Relaxed structures: P42/mnm IrO2(100) on Pm-3n Nb3Sn(110)

3 cells of IrO2(100) on 1 of Nb3Sn(110), with [01-1] along [001]; the film is strained by −3.3% and −3.4% in the plane and +4.3% along its normal. The learned potential PET-MAD placed the film on the substrate, for up to three pairs of terminations. DFT then relaxed up to 6 Å on each side of the interface, with the rest of the substrate held and the rest of the film rigid, and the same atoms of each slab alone.

The interface (18 Ir, 24 Nb, 36 O and 8 Sn atoms), relaxed in r2SCAN+rVV10:
86
Lattice="5.2912 0 0 0 7.4828 0 0 0 43.2" pbc="T T F"
Sn 2.641 3.77 7.482
Sn 0.001 7.459 7.477
Nb 5.285 4.586 8.39
Nb 2.645 6.643 8.391
Nb 1.32 1.871 9.334
Nb 3.97 1.873 9.33
Nb 2.643 4.749 10.232
Nb 5.287 6.478 10.227
Sn 2.646 0.012 11.203
Sn 5.289 3.731 11.203
Nb 5.29 0.929 12.082
Nb 2.642 2.816 12.082
Nb 1.323 5.612 13.042
Nb 3.968 5.612 13.042
Nb 2.646 0.935 13.977
Nb 0 2.806 13.977
Sn 0 0 14.913
Sn 2.646 3.741 14.913
Nb 0 4.677 15.848
Nb 2.646 6.548 15.848
Nb 3.942 1.837 16.781
Nb 1.32 1.865 16.812
Nb 5.207 6.531 17.701
Nb 2.593 4.668 17.791
Sn 5.251 3.739 18.576
Sn 2.569 7.427 18.603
Nb 2.732 2.668 19.51
Nb 5.158 0.906 19.746
Nb 3.958 5.598 20.44
Nb 1.232 5.629 20.561
O 1.17 2.326 20.816
Nb 2.419 0.567 21.505
Nb 4.625 2.782 21.827
O 1.92 4.571 22.106
O 3.575 6.641 22.216
Ir 5.254 0.126 22.591
Ir 1.646 2.735 22.839
Ir 3.773 4.878 23.004
O 1.742 0.747 23.465
O 3.838 3.006 23.683
O 0.108 5.591 23.825
O 4.497 0.635 24.489
O 2.693 5.642 24.62
O 1.102 3.143 24.668
Ir 2.782 0.003 25.291
Ir 4.639 2.424 25.38
Ir 1.03 4.984 25.375
O 2.948 1.781 26.149
O 4.708 4.232 26.2
O 1.141 6.785 26.162
O 3.791 6.78 26.843
O 0.306 1.76 26.909
O 2.053 4.276 26.891
Ir 1.954 2.476 27.691
Ir 3.696 4.975 27.685
Ir 0.171 7.467 27.689
O 1.808 0.701 28.535
O 3.572 3.195 28.535
O 0.044 5.69 28.535
O 4.451 0.704 29.192
O 0.924 3.198 29.192
O 2.688 5.693 29.192
Ir 4.588 2.482 30.032
Ir 1.06 4.976 30.032
Ir 2.824 7.471 30.032
O 2.954 1.765 30.874
O 4.717 4.259 30.874
O 1.19 6.753 30.874
O 0.306 1.769 31.537
O 2.07 4.263 31.537
O 3.833 6.757 31.537
Ir 1.943 2.481 32.384
Ir 3.707 4.976 32.384
Ir 0.18 7.47 32.384
O 1.859 0.67 33.173
O 3.623 3.164 33.173
O 0.095 5.659 33.173
O 4.457 0.705 33.881
O 0.929 3.199 33.881
O 2.693 5.694 33.881
Ir 2.791 0.016 34.732
Ir 4.555 2.51 34.732
Ir 1.027 5.005 34.732
O 3.222 1.583 35.761
O 4.986 4.077 35.761
O 1.458 6.572 35.761

The strained slab of P42/mnm IrO2(100) alone (18 Ir and 36 O atoms), relaxed in r2SCAN+rVV10:
54
Lattice="5.2912 0 0 0 7.4828 0 0 0 26.88" pbc="T T F"
O 0.443 1.739 6.634
O 2.206 4.234 6.634
O 3.97 6.728 6.634
Ir 0.129 0.089 7.56
Ir 1.893 2.584 7.56
Ir 3.656 5.078 7.56
O 1.832 0.755 8.369
O 3.595 3.25 8.369
O 0.068 5.744 8.369
O 4.522 0.721 9.181
O 0.995 3.216 9.181
O 2.759 5.71 9.18
Ir 2.795 0.072 9.907
Ir 4.559 2.566 9.906
Ir 1.032 5.061 9.907
O 2.92 1.857 10.756
O 4.683 4.351 10.755
O 1.155 6.846 10.755
O 0.279 1.853 11.434
O 2.043 4.347 11.435
O 3.807 6.842 11.434
Ir 0.151 0.071 12.27
Ir 1.915 2.566 12.27
Ir 3.679 5.06 12.269
O 1.782 0.788 13.112
O 3.546 3.282 13.112
O 0.018 5.777 13.112
O 4.426 0.791 13.769
O 0.898 3.285 13.769
O 2.662 5.779 13.769
Ir 2.798 0.074 14.609
Ir 4.562 2.569 14.609
Ir 1.034 5.063 14.609
O 2.928 1.852 15.451
O 4.692 4.346 15.451
O 1.164 6.84 15.451
O 0.28 1.855 16.114
O 2.044 4.35 16.114
O 3.807 6.844 16.114
Ir 0.154 0.074 16.962
Ir 1.918 2.568 16.962
Ir 3.681 5.062 16.962
O 1.833 0.757 17.751
O 3.597 3.251 17.751
O 0.07 5.745 17.751
O 4.431 0.792 18.458
O 0.903 3.286 18.458
O 2.667 5.78 18.458
Ir 2.765 0.103 19.309
Ir 4.529 2.597 19.309
Ir 1.002 5.091 19.309
O 3.196 1.67 20.338
O 4.96 4.164 20.338
O 1.433 6.658 20.338
